Relaxed structures: Pm-3m YbIn(110) on Fm-3m Cu(110)

1 cell of YbIn(110) on 2 of Cu(110), with [001] along [001]; the film is strained by −4.6% and −4.6% in the plane and +2.1% along its normal. The learned potential PET-MAD placed the film on the substrate, for up to three pairs of terminations. DFT then relaxed up to 6 Å on each side of the interface, with the rest of the substrate held and the rest of the film rigid, and the same atoms of each slab alone.

The interface (20 Cu, 5 In and 5 Yb atoms), relaxed in r2SCAN+rVV10:
30
Lattice="0 3.5694 0 -5.0479 0 0 0 0 38.4" pbc="T T F"
Cu -3.782 1.783 6.709
Cu -1.258 1.783 6.709
Cu -5.044 3.568 7.844
Cu -2.52 3.568 7.844
Cu -3.781 1.785 9.142
Cu -1.257 1.785 9.142
Cu -5.046 0 10.377
Cu -2.523 0 10.377
Cu -3.786 1.785 11.615
Cu -1.262 1.785 11.615
Cu -2.527 3.569 12.877
Cu -0.003 3.569 12.877
Cu -3.791 1.784 14.127
Cu -1.267 1.784 14.128
Cu -2.531 3.568 15.381
Cu -0.005 3.568 15.381
Cu -1.268 1.783 16.647
Cu -3.792 1.783 16.677
Cu -2.517 3.568 17.855
Cu -0.018 3.568 17.855
Yb -3.792 1.782 19.778
In -1.269 3.567 20.247
In -3.792 3.566 22.583
Yb -1.268 1.781 22.847
Yb -3.789 1.781 25.448
In -1.265 3.566 25.448
Yb -1.268 1.78 28.083
In -3.791 3.565 28.806
In -1.265 3.562 30.836
Yb -3.788 1.779 31.609

The strained slab of Pm-3m YbIn(110) alone (5 In and 5 Yb atoms), relaxed in r2SCAN+rVV10:
10
Lattice="0 3.5694 0 -5.0479 0 0 0 0 25.6" pbc="T T F"
Yb -3.784 1.78 7.069
In -1.26 3.565 7.505
In -3.786 3.565 9.826
Yb -1.262 1.78 10.191
Yb -3.787 1.78 12.765
In -1.263 3.565 12.765
Yb -1.266 1.779 15.4
In -3.789 3.564 16.124
In -1.262 3.561 18.154
Yb -3.785 1.778 18.927
